Relaxed structures from a DFT study of an O vacancy holding one H in amorphous In-Ga-Zn oxide (In:Ga:Zn = 3:1:2)

They can include metastable forms and reference structures, such as a clean host or a free molecule. Learned potentials proposed many of the starting structures, and made any amorphous part.

A periodic cell (Ga12HIn36O95Zn24, charge +1), relaxed in r2SCAN:
168
Lattice="12.8724 0 0 0 12.8724 0 0 0 12.8724" pbc="T T T"
O 0.664 3.132 0.121
O 8.299 9.34 0.079
O 4.615 2.243 0.228
O 8.945 5.101 0.24
In 1.666 7.58 0.424
Zn 8.035 11.292 0.434
O 3.876 10.679 0.493
In 11.456 11.835 0.499
Zn 2.322 2.102 0.628
In 2.295 11.917 0.583
Ga 11.851 2.377 0.854
O 12.121 5.257 1.008
In 5.793 0.799 1.138
Ga 7.174 5.307 1.07
Zn 8.49 2.469 1.236
O 12.178 0.63 1.441
Ga 11.871 8.666 1.394
O 7.64 7.022 1.478
Ga 4.822 7.429 1.467
In 4.644 3.927 1.606
O 10.402 7.599 1.603
Zn 10.327 4.986 1.663
Ga 0.745 4.369 1.778
O 3.054 7.199 1.821
O 10.255 2.88 1.917
O 2.577 3.714 1.891
O 7.11 3.727 1.946
O 2.241 0.577 2.045
In 7.5 8.996 2.064
O 11.444 10.347 2.077
O 7.205 11.021 2.095
O 5.415 5.798 2.21
O 0.654 8.544 2.234
Zn 4.622 10.564 2.247
O 7.534 1.108 2.284
O 5.48 8.771 2.563
O 12.69 2.923 2.658
O 5.032 12.453 2.7
O 4.98 2.368 3.021
In 0.472 0.831 3.316
O 1.092 5.509 3.271
O 9.646 5.327 3.412
In 3.661 0.882 3.601
In 2.137 7.976 3.564
O 3.332 9.905 3.643
In 7.104 12.4 3.637
Ga 10.944 2.817 3.679
In 9.834 7.351 3.664
In 6.93 2.733 3.756
O 8.65 9.014 3.8
Zn 2.396 4.043 4.104
In 12.377 9.947 4.088
O 0.798 11.729 4.072
Zn 5.565 5.874 4.204
O 11.621 1.26 4.535
O 11.677 7.76 4.492
O 2.131 2.027 4.573
O 9.042 2.645 4.564
In 4.987 8.955 4.721
O 8.866 11.864 4.692
O 4.127 4.651 4.795
O 3.629 7.287 4.823
In 12.692 5.796 4.886
O 6.356 10.698 4.894
O 11.409 3.986 5.125
O 6.913 4.386 5.127
O 6.365 7.419 5.052
Ga 8.165 10.216 5.072
Zn 10.591 12.58 5.112
O 6.816 1.052 5.158
O 1.102 8.984 5.185
In 9.097 4.685 5.341
In 2.329 10.842 5.278
O 3.641 12.686 5.496
O 1.677 5.043 5.834
O 9.271 6.78 5.769
O 11.466 10.989 5.78
Ga 8.349 1.617 6.014
Ga 3.222 6.042 6.134
Zn 5.323 3.908 6.164
Zn 5.224 11.688 6.232
O 4.089 10.055 6.376
In 2.924 1.553 6.516
O 9.932 0.931 6.628
In 11.511 2.364 6.659
In 7.548 7.444 6.718
Zn 10.815 7.237 6.83
O 8.363 9.592 6.809
O 12.597 6.448 6.909
O 4.705 2.396 7.211
Zn 10.161 10.284 7.159
O 0.072 0.889 7.343
O 9.436 4.034 7.299
In 0.72 8.39 7.282
O 1.446 10.644 7.269
O 4.508 5.334 7.351
O 2.611 7.37 7.505
H 12.31 3.852 7.647
Zn 0.909 4.855 7.631
O 7.711 2.148 7.716
Zn 4.095 8.671 7.719
O 11.469 8.942 7.67
In 12.57 11.689 7.731
O 2.015 2.987 7.774
O 6.115 12.03 7.898
O 6.072 8.367 7.984
O 7.349 5.836 8.147
In 5.992 1.238 8.403
O 10.621 11.75 8.4
Ga 7.792 3.954 8.466
O 2.705 0.478 8.566
Zn 9.558 0.764 8.552
Ga 1.176 1.6 8.648
O 10.157 6.619 8.631
In 7.042 10.242 8.577
Zn 5.583 6.471 8.65
In 3.79 4.079 8.899
In 10.782 4.54 8.914
O 10.775 2.25 9.031
In 2.707 11.194 8.957
O 1.9 5.15 9.269
O 6.071 3.62 9.385
O 3.408 9.233 9.424
O 0.435 8.137 9.523
In 10.947 8.299 9.662
O 8.779 9.689 9.684
O 0.751 11.404 9.744
Zn 8.578 6.358 9.804
In 2.353 7.158 9.921
O 8.484 12.831 9.904
O 8.891 4.358 9.969
O 4.343 6.255 10.074
O 0.528 2.006 10.286
O 5.417 1.085 10.371
In 10.016 11.421 10.438
O 12.142 4.582 10.488
O 6.091 10.209 10.543
Zn 3.422 0.98 10.627
Ga 11.533 1.854 10.652
O 3.343 3.062 10.671
O 3.723 11.704 10.721
Zn 5.659 12.085 10.948
In 1.323 3.959 11.021
O 11.267 9.879 10.97
O 11.589 0.061 11.125
O 7.488 7.137 11.143
In 0.462 9.68 11.094
O 10.379 6.959 11.249
Zn 7.538 9.105 11.182
Zn 0.645 12.769 11.166
In 5.736 3.023 11.401
Zn 5.631 6.485 11.513
In 4.177 9.637 11.481
Zn 8.228 0.665 11.645
O 2.277 8.701 11.668
Zn 9.199 3.723 11.751
O 1.438 5.964 11.9
In 12.133 6.079 11.955
O 2.184 0.665 12.121
O 7.751 2.413 12.236
O 10.785 2.588 12.16
O 9.555 12.088 12.523
O 6.688 12.542 12.517
O 5.841 4.837 12.604
O 5.035 7.98 12.604
O 12.596 8.133 12.628
O 0.511 11.191 12.668
In 9.07 7.316 12.8

A periodic cell (Ga12HIn36O95Zn24, charge +1), relaxed in HSE06:
168
Lattice="12.8724 0 0 0 12.8724 0 0 0 12.8724" pbc="T T T"
O 0.614 3.106 0.121
O 8.281 9.323 0.08
O 4.694 2.236 0.209
O 8.944 5.1 0.244
In 1.672 7.544 0.414
Zn 8.031 11.268 0.43
O 3.855 10.677 0.492
In 11.463 11.805 0.537
Zn 2.269 2.085 0.632
In 2.29 11.916 0.591
Ga 11.828 2.348 0.865
O 12.104 5.235 1.035
In 5.821 0.782 1.118
Ga 7.17 5.297 1.06
Zn 8.489 2.475 1.248
O 7.607 7.021 1.439
Ga 11.889 8.629 1.414
O 12.151 0.605 1.464
Ga 4.827 7.419 1.46
In 4.642 3.907 1.58
O 10.386 7.608 1.603
Zn 10.306 4.982 1.685
O 2.583 3.694 1.812
Ga 0.733 4.324 1.771
O 3.061 7.226 1.823
O 10.257 2.879 1.935
O 7.121 3.73 1.957
O 2.228 0.556 2.061
In 7.494 8.982 2.058
O 11.487 10.315 2.109
O 7.171 11.006 2.088
O 5.402 5.777 2.192
O 0.682 8.474 2.198
Zn 4.668 10.582 2.227
O 7.529 1.106 2.281
O 5.48 8.761 2.56
O 12.687 2.874 2.659
O 5.041 12.489 2.685
O 4.966 2.408 3.048
In 0.463 0.823 3.324
O 1.078 5.404 3.276
O 9.634 5.355 3.431
In 2.181 8.087 3.538
In 3.665 0.901 3.589
O 3.353 9.959 3.639
In 7.122 12.399 3.625
Ga 10.95 2.811 3.688
In 9.854 7.365 3.674
In 6.923 2.727 3.754
O 8.62 8.982 3.797
Zn 2.389 4.05 4.128
In 12.36 9.975 4.123
O 0.786 11.744 4.097
Zn 5.596 5.857 4.184
O 11.705 7.76 4.448
O 11.618 1.258 4.555
O 2.148 2.035 4.579
O 9.041 2.67 4.57
O 8.884 11.829 4.632
In 4.992 8.968 4.714
O 4.115 4.707 4.81
O 3.592 7.351 4.839
In 12.711 5.8 4.87
O 6.364 10.705 4.881
O 6.855 1.049 5.14
O 11.419 3.985 5.12
O 6.902 4.377 5.12
O 6.335 7.417 5.069
Ga 8.166 10.209 5.059
Zn 10.567 12.58 5.14
O 1.1 9.032 5.167
In 9.085 4.698 5.341
In 2.333 10.874 5.282
O 3.636 12.707 5.481
O 1.682 5.072 5.842
O 9.268 6.789 5.782
O 11.457 10.991 5.803
Ga 8.343 1.676 6.033
Ga 3.229 6.064 6.117
Zn 5.297 3.924 6.17
Zn 5.226 11.701 6.21
O 4.09 10.074 6.351
In 2.927 1.565 6.518
O 9.916 0.958 6.633
In 11.527 2.357 6.627
In 7.541 7.468 6.705
O 8.361 9.595 6.794
O 12.609 6.464 6.876
Zn 10.81 7.197 6.857
O 4.718 2.37 7.172
In 0.721 8.399 7.247
Zn 10.164 10.255 7.203
O 9.412 4.044 7.293
O 1.446 10.661 7.273
O 0.059 0.898 7.357
O 4.484 5.34 7.368
O 2.602 7.396 7.509
H 12.291 3.839 7.64
Zn 0.926 4.874 7.63
O 7.665 2.188 7.712
Zn 4.08 8.713 7.71
O 11.477 8.908 7.67
In 12.581 11.7 7.735
O 2.023 2.997 7.776
O 6.109 12.036 7.89
O 6.062 8.388 7.966
O 7.359 5.866 8.143
In 5.973 1.236 8.381
O 10.647 11.743 8.406
Ga 7.774 3.979 8.467
O 2.686 0.479 8.551
Zn 9.607 0.741 8.558
Ga 1.177 1.62 8.646
Zn 5.584 6.491 8.63
In 7.012 10.252 8.58
O 10.209 6.576 8.661
In 10.769 4.489 8.924
In 3.784 4.14 8.956
In 2.69 11.213 8.977
O 10.778 2.251 9.053
O 1.886 5.179 9.289
O 6.049 3.666 9.405
O 3.398 9.262 9.423
O 0.456 8.143 9.515
In 11.081 8.208 9.667
O 8.722 9.752 9.677
Zn 8.602 6.359 9.804
O 0.753 11.389 9.761
In 2.366 7.187 9.884
O 8.538 12.835 9.92
O 8.88 4.354 9.966
O 4.342 6.274 10.062
O 5.425 1.102 10.349
O 0.521 1.997 10.286
In 10.027 11.388 10.437
O 12.128 4.58 10.498
O 6.057 10.204 10.549
Zn 3.424 1.007 10.64
Ga 11.534 1.835 10.665
O 3.287 3.067 10.665
O 3.72 11.72 10.723
O 11.283 9.841 10.907
Zn 5.655 12.093 10.939
In 1.294 3.959 11.022
O 11.586 0.047 11.128
O 7.498 7.141 11.132
In 0.467 9.676 11.116
Zn 7.528 9.107 11.168
Zn 0.637 12.761 11.175
O 10.394 6.95 11.271
In 5.807 3.012 11.402
Zn 5.636 6.487 11.513
In 4.162 9.642 11.485
Zn 8.277 0.645 11.661
O 2.274 8.671 11.654
Zn 9.213 3.727 11.751
O 1.404 5.918 11.951
In 12.12 6.047 11.997
O 2.183 0.655 12.137
O 7.781 2.401 12.234
O 10.771 2.559 12.169
O 9.587 12.028 12.543
O 6.71 12.536 12.501
O 5.856 4.827 12.589
O 5.016 7.974 12.597
O 12.596 8.12 12.63
O 0.509 11.184 12.684
In 9.063 7.315 12.796

A periodic cell (Ga12HIn36O95Zn24, net moment 1 μB), relaxed in r2SCAN:
168
Lattice="12.8724 0 0 0 12.8724 0 0 0 12.8724" pbc="T T T"
O 8.366 9.392 0.044
O 0.649 3 0.115
O 4.592 2.304 0.233
O 8.894 5.134 0.22
In 1.742 7.518 0.446
Zn 8.093 11.422 0.419
O 3.893 10.58 0.53
In 11.604 11.806 0.552
In 2.412 11.931 0.558
Zn 2.342 2.07 0.683
Ga 11.851 2.414 0.913
O 11.894 5.015 1.084
Ga 7.157 5.319 1.108
In 5.762 0.881 1.176
Zn 8.466 2.417 1.158
O 7.513 7.101 1.327
Ga 11.92 8.607 1.403
O 12.174 0.645 1.511
Ga 4.971 7.454 1.487
In 4.621 3.969 1.642
Ga 0.82 4.48 1.569
O 10.403 7.578 1.577
Zn 10.128 4.949 1.767
O 3.195 7.258 1.815
O 2.576 3.68 1.91
O 7.098 3.69 1.902
O 10.196 2.856 1.955
In 7.562 9.067 2
O 7.149 11.069 2.012
O 2.29 0.558 2.07
O 11.541 10.286 2.115
O 0.718 8.413 2.169
Zn 4.714 10.584 2.25
O 7.543 1.113 2.286
O 5.47 5.795 2.268
O 5.573 8.796 2.61
O 12.748 2.938 2.651
O 5.019 12.492 2.716
O 4.984 2.378 3.027
O 1.112 5.517 3.181
In 0.503 0.854 3.348
O 9.155 5.435 3.329
In 2.227 8.045 3.517
Ga 11.077 2.882 3.588
O 3.388 9.933 3.638
In 7.095 12.396 3.614
In 3.668 0.915 3.698
In 6.957 2.729 3.741
In 9.791 7.355 3.655
O 8.669 9.057 3.761
Zn 2.313 4.005 4.074
In 12.351 10.007 4.125
O 0.799 11.754 4.108
Zn 5.584 5.863 4.243
O 11.643 7.796 4.43
O 11.564 1.333 4.54
O 2.069 1.993 4.631
O 8.892 11.88 4.603
O 8.949 2.654 4.734
O 4.053 4.677 4.746
In 5.047 8.955 4.725
In 12.743 5.908 4.791
O 3.653 7.319 4.823
O 11.265 4.242 4.899
O 6.401 10.697 4.871
O 6.693 1.013 5.142
O 6.797 4.366 5.135
O 6.387 7.399 5.103
O 1.104 9.005 5.114
Ga 8.217 10.246 5.064
Zn 10.566 12.633 5.147
In 8.953 4.737 5.322
In 2.367 10.842 5.263
O 3.603 12.671 5.538
O 1.639 5.073 5.831
O 9.279 6.799 5.793
O 11.463 11.043 5.809
Ga 8.15 1.587 6.114
Zn 5.182 3.82 6.099
Ga 3.227 6.029 6.072
Zn 5.233 11.677 6.19
In 11.098 2.61 6.43
O 4.141 10.028 6.373
O 9.76 0.892 6.669
In 2.555 1.346 6.709
O 12.645 6.581 6.822
Zn 10.845 7.314 6.788
In 7.563 7.495 6.769
O 8.45 9.635 6.79
O 4.401 2.46 7.211
In 0.796 8.449 7.23
Zn 10.205 10.33 7.227
O 9.501 3.941 7.27
O 1.551 10.559 7.272
O 0.552 0.612 7.358
O 4.413 5.26 7.353
O 2.677 7.397 7.472
O 7.376 2.223 7.696
Zn 0.877 5.052 7.66
Zn 4.279 8.626 7.719
O 11.533 8.985 7.676
O 1.705 2.997 7.843
H 12.238 4.194 7.771
In 12.699 11.585 7.802
O 6.237 12.029 7.792
O 6.198 8.445 8.021
O 7.436 5.785 8.084
In 5.62 1.106 8.291
O 3.404 0.361 8.542
Ga 0.253 2.034 8.488
Ga 7.756 3.901 8.484
O 10.772 11.739 8.498
Zn 9.826 0.643 8.559
O 10.205 6.652 8.605
In 7.106 10.293 8.585
In 3.543 3.901 8.731
Zn 5.643 5.984 8.762
In 2.883 11.217 8.928
O 11.173 2.121 9.022
In 10.859 4.631 8.952
O 6.024 3.932 9.445
O 1.887 5.223 9.378
O 3.524 9.274 9.39
O 0.523 8.142 9.48
Zn 8.613 6.369 9.75
In 2.513 7.273 9.716
In 11.104 8.254 9.671
O 8.832 9.774 9.7
O 0.926 11.364 9.758
O 8.678 0.017 9.916
O 8.97 4.305 9.912
O 4.423 6.478 10.101
O 0.567 1.997 10.314
O 5.569 1.151 10.382
Zn 3.426 1.004 10.547
O 3.373 3.08 10.643
O 12.178 4.611 10.598
O 6.126 10.28 10.552
In 10.078 11.4 10.569
Ga 11.603 1.802 10.85
O 11.399 9.853 10.927
O 3.703 11.649 10.861
In 1.329 3.93 11.101
O 7.547 7.177 11.076
In 0.583 9.653 11.106
Zn 5.573 12.1 11.059
Zn 0.785 12.779 11.099
O 11.725 0.013 11.225
O 10.403 6.927 11.233
Zn 7.569 9.159 11.166
Zn 7.799 0.869 11.284
In 5.602 3.169 11.378
Zn 5.703 6.569 11.53
In 4.229 9.588 11.493
O 2.351 8.514 11.604
Zn 9.166 3.755 11.75
O 2.273 0.69 12.112
In 12.046 6.004 12.146
O 7.665 2.518 12.183
O 10.727 2.587 12.221
O 6.694 12.636 12.532
O 5.782 4.922 12.638
O 5.173 8.061 12.639
O 12.641 8.05 12.614
O 9.728 11.945 12.609
O 1.318 5.553 12.656
O 0.635 11.135 12.692
In 9.056 7.338 12.755

A periodic cell (Ga12HIn36O95Zn24, net moment 1 μB), relaxed in HSE06:
168
Lattice="12.8724 0 0 0 12.8724 0 0 0 12.8724" pbc="T T T"
O 8.331 9.373 0.047
O 0.624 2.998 0.108
O 4.645 2.296 0.225
O 8.889 5.137 0.22
In 1.744 7.491 0.44
Zn 8.107 11.401 0.411
O 3.896 10.6 0.528
In 2.418 11.937 0.543
In 11.628 11.775 0.589
Zn 2.305 2.059 0.692
Ga 11.842 2.384 0.912
O 11.898 5.043 1.106
Ga 7.146 5.316 1.091
In 5.786 0.866 1.157
Zn 8.46 2.434 1.167
O 7.491 7.095 1.315
Ga 11.93 8.573 1.43
O 12.171 0.623 1.52
Ga 4.968 7.451 1.488
In 4.624 3.949 1.629
Ga 0.811 4.457 1.568
O 10.384 7.595 1.581
Zn 10.12 4.95 1.766
O 3.193 7.295 1.815
O 2.587 3.671 1.863
O 7.101 3.702 1.916
O 10.202 2.86 1.955
In 7.549 9.057 1.999
O 7.157 11.064 2.014
O 2.284 0.538 2.072
O 11.597 10.261 2.148
O 0.72 8.32 2.169
Zn 4.73 10.595 2.243
O 7.535 1.119 2.281
O 5.446 5.782 2.254
O 12.75 2.905 2.633
O 5.569 8.793 2.613
O 5.031 12.514 2.699
O 4.972 2.397 3.047
O 1.096 5.433 3.197
O 9.173 5.453 3.342
In 0.501 0.844 3.356
In 2.252 8.116 3.503
Ga 11.095 2.879 3.578
O 3.399 9.966 3.644
In 7.11 12.396 3.603
In 3.67 0.916 3.682
In 6.946 2.726 3.739
In 9.797 7.364 3.664
O 8.638 9.028 3.759
Zn 2.307 4.004 4.089
O 0.801 11.765 4.131
Zn 5.589 5.85 4.229
In 12.348 10.028 4.159
O 11.65 7.781 4.413
O 11.553 1.324 4.52
O 2.078 1.98 4.625
O 8.899 11.856 4.565
O 8.931 2.671 4.734
In 5.045 8.959 4.726
O 4.04 4.704 4.763
In 12.746 5.907 4.779
O 3.62 7.354 4.832
O 11.265 4.239 4.88
O 6.402 10.7 4.861
O 6.711 1.01 5.122
O 6.787 4.355 5.132
O 6.35 7.391 5.125
O 1.102 9.034 5.105
Ga 8.215 10.24 5.053
Zn 10.548 12.633 5.156
In 8.944 4.742 5.312
In 2.37 10.855 5.273
O 3.601 12.682 5.525
O 1.634 5.096 5.843
O 9.263 6.799 5.808
O 11.456 11.042 5.817
Ga 8.139 1.616 6.113
Zn 5.161 3.826 6.105
Ga 3.221 6.043 6.068
Zn 5.236 11.678 6.18
In 11.088 2.619 6.409
O 4.138 10.037 6.358
O 9.738 0.902 6.661
In 2.549 1.329 6.706
O 12.647 6.603 6.795
Zn 10.837 7.301 6.802
In 7.544 7.502 6.767
O 8.46 9.64 6.775
O 4.386 2.448 7.218
In 0.804 8.451 7.215
O 9.486 3.947 7.258
Zn 10.211 10.313 7.254
O 1.549 10.554 7.28
O 0.587 0.583 7.394
O 4.373 5.237 7.372
O 2.676 7.411 7.479
O 7.351 2.244 7.681
Zn 0.865 5.087 7.66
Zn 4.276 8.655 7.73
O 11.548 8.97 7.684
O 1.683 2.984 7.816
H 12.223 4.22 7.784
In 12.709 11.575 7.816
O 6.229 12.048 7.79
O 6.202 8.502 7.983
O 7.433 5.804 8.091
In 5.615 1.115 8.292
O 3.41 0.349 8.543
Zn 9.857 0.644 8.548
Ga 0.237 2.027 8.476
Ga 7.779 3.912 8.475
O 10.795 11.74 8.496
O 10.236 6.639 8.628
In 7.089 10.316 8.58
In 3.47 3.87 8.703
Zn 5.626 5.9 8.779
O 11.184 2.129 9.036
In 10.87 4.618 8.963
In 2.872 11.227 8.951
O 1.881 5.224 9.383
O 3.509 9.294 9.399
O 6.07 3.936 9.463
O 0.547 8.131 9.48
Zn 8.623 6.368 9.747
In 2.527 7.275 9.708
In 11.193 8.196 9.674
O 8.787 9.855 9.702
O 0.93 11.352 9.771
O 8.992 4.307 9.904
O 8.75 0.06 9.951
O 4.437 6.524 10.094
O 0.568 2.011 10.304
O 5.585 1.15 10.374
O 6.096 10.271 10.55
Zn 3.432 1.014 10.552
O 3.374 3.087 10.623
O 12.177 4.634 10.614
In 10.101 11.399 10.57
Ga 11.611 1.8 10.853
O 11.421 9.837 10.863
O 3.696 11.656 10.876
In 1.308 3.936 11.1
O 7.561 7.185 11.073
Zn 7.565 9.168 11.15
In 0.588 9.649 11.119
Zn 5.57 12.09 11.063
Zn 0.777 12.774 11.105
O 11.73 0.02 11.232
Zn 7.781 0.884 11.269
O 10.417 6.94 11.257
In 5.614 3.177 11.372
Zn 5.709 6.588 11.532
In 4.217 9.588 11.5
O 2.344 8.51 11.611
Zn 9.171 3.757 11.745
O 2.27 0.692 12.114
O 7.67 2.53 12.182
O 10.732 2.582 12.221
In 12.04 6.003 12.17
O 6.716 12.627 12.522
O 5.78 4.921 12.627
O 5.152 8.063 12.644
O 12.643 8.05 12.625
O 9.782 11.845 12.627
O 1.311 5.542 12.654
O 0.643 11.13 12.701
In 9.046 7.341 12.756

A periodic cell (Ga12HIn36O95Zn24, charge -1), relaxed in r2SCAN:
168
Lattice="12.8724 0 0 0 12.8724 0 0 0 12.8724" pbc="T T T"
O 0.619 2.984 0.091
O 8.357 9.393 0.055
O 4.596 2.287 0.206
O 8.901 5.127 0.228
In 2.468 11.959 0.35
Zn 8.119 11.425 0.427
In 1.756 7.503 0.45
O 3.892 10.55 0.532
In 11.635 11.802 0.516
Zn 2.318 2.071 0.646
Ga 11.843 2.388 0.947
Zn 8.519 2.39 1.136
O 11.904 5.067 1.147
Ga 7.165 5.304 1.101
In 5.795 0.897 1.174
O 7.487 7.095 1.328
Ga 11.93 8.607 1.421
O 12.17 0.622 1.528
Ga 4.993 7.442 1.499
In 4.614 3.955 1.62
Ga 0.82 4.479 1.561
O 10.385 7.615 1.575
Zn 10.126 4.907 1.783
O 3.213 7.253 1.824
O 2.575 3.665 1.877
O 7.124 3.665 1.868
O 2.314 0.53 1.974
O 10.204 2.851 2.019
In 7.577 9.064 2.017
O 7.229 11.071 2.041
O 11.569 10.299 2.111
O 0.741 8.402 2.162
O 7.58 1.104 2.276
O 5.475 5.767 2.268
Zn 4.673 10.581 2.258
O 5.581 8.804 2.608
O 12.749 2.925 2.661
O 5.058 12.474 2.696
O 5.011 2.357 2.988
O 1.134 5.487 3.192
In 0.521 0.84 3.33
O 9.177 5.435 3.35
In 2.238 8.045 3.522
In 3.671 0.884 3.624
In 7.124 12.402 3.621
In 6.989 2.734 3.718
Ga 11.076 2.852 3.662
In 9.816 7.353 3.661
O 3.403 9.923 3.659
O 8.669 9.033 3.785
Zn 2.31 3.986 4.079
In 12.376 10.02 4.115
O 0.834 11.756 4.109
Zn 5.589 5.846 4.246
O 11.693 7.808 4.329
O 11.606 1.307 4.567
O 2.115 1.97 4.586
O 8.923 11.873 4.606
O 8.973 2.66 4.704
O 4.054 4.658 4.742
In 5.061 8.946 4.73
In 12.741 5.909 4.775
O 3.663 7.307 4.825
O 6.422 10.687 4.864
O 11.287 4.213 4.971
O 6.731 1.036 5.13
O 6.818 4.357 5.123
O 6.393 7.385 5.101
O 1.119 9.017 5.11
Ga 8.238 10.248 5.069
Zn 10.578 12.648 5.179
In 8.999 4.728 5.342
In 2.381 10.84 5.283
O 3.663 12.647 5.486
O 1.63 5.082 5.84
O 9.312 6.807 5.804
O 11.496 11.049 5.82
Ga 8.184 1.624 6.105
Zn 5.203 3.811 6.086
Ga 3.222 6.023 6.074
Zn 5.263 11.658 6.184
O 4.159 10.02 6.377
In 11.193 2.579 6.587
O 9.753 0.891 6.685
In 2.695 1.315 6.679
O 12.658 6.649 6.765
In 7.58 7.507 6.759
O 8.479 9.648 6.797
Zn 10.84 7.269 6.881
O 4.498 2.425 7.197
In 0.797 8.465 7.239
Zn 10.226 10.359 7.241
O 9.462 3.941 7.284
O 4.411 5.247 7.338
O 1.564 10.52 7.29
O 0.855 0.463 7.39
O 2.691 7.4 7.482
O 7.423 2.203 7.729
Zn 0.866 5.102 7.665
Zn 4.299 8.635 7.741
O 11.517 8.993 7.71
O 6.305 12.019 7.749
O 1.843 2.986 7.758
In 12.709 11.594 7.787
H 12.202 4.537 7.982
O 7.394 5.79 8.046
O 6.227 8.479 8.014
Ga 0.277 2.064 8.167
In 5.691 1.073 8.302
Ga 7.749 3.913 8.485
O 10.775 11.811 8.492
O 3.539 0.311 8.552
Zn 9.639 0.694 8.601
In 7.165 10.32 8.602
In 3.559 3.886 8.72
Zn 5.62 5.991 8.742
O 10.168 6.653 8.651
In 2.871 11.225 8.949
In 10.755 4.549 9.071
O 10.45 2.291 9.385
O 5.974 3.921 9.425
O 1.879 5.212 9.382
O 3.531 9.292 9.4
O 0.523 8.148 9.485
Zn 8.542 6.433 9.723
In 2.496 7.265 9.716
In 11.035 8.285 9.701
O 8.874 9.709 9.711
O 0.914 11.367 9.752
O 8.496 12.688 9.876
O 8.812 4.444 9.979
O 0.355 2.044 10.062
O 4.427 6.514 10.088
O 5.581 1.137 10.395
Zn 3.441 1.038 10.491
O 6.122 10.289 10.544
In 10.088 11.416 10.549
O 3.332 3.076 10.628
O 12.107 4.595 10.708
Ga 11.463 1.841 10.822
Zn 0.721 0.018 10.95
O 11.404 9.88 10.946
O 3.659 11.635 10.944
In 1.243 3.885 11.045
O 7.52 7.208 11.092
In 0.584 9.653 11.105
Zn 5.547 12.088 11.088
O 11.694 0.052 11.221
Zn 7.565 9.18 11.182
Zn 7.788 0.822 11.257
O 10.41 6.961 11.272
In 5.617 3.156 11.369
Zn 5.697 6.556 11.527
In 4.237 9.554 11.497
O 2.355 8.495 11.602
Zn 9.163 3.736 11.738
O 2.199 0.766 11.986
O 7.674 2.469 12.163
In 12.038 6.028 12.194
O 10.689 2.566 12.318
O 6.687 12.607 12.547
O 5.787 4.907 12.628
O 5.167 8.036 12.645
O 12.654 8.066 12.627
O 9.741 11.949 12.594
O 1.313 5.541 12.671
O 0.65 11.128 12.669
In 9.043 7.334 12.764
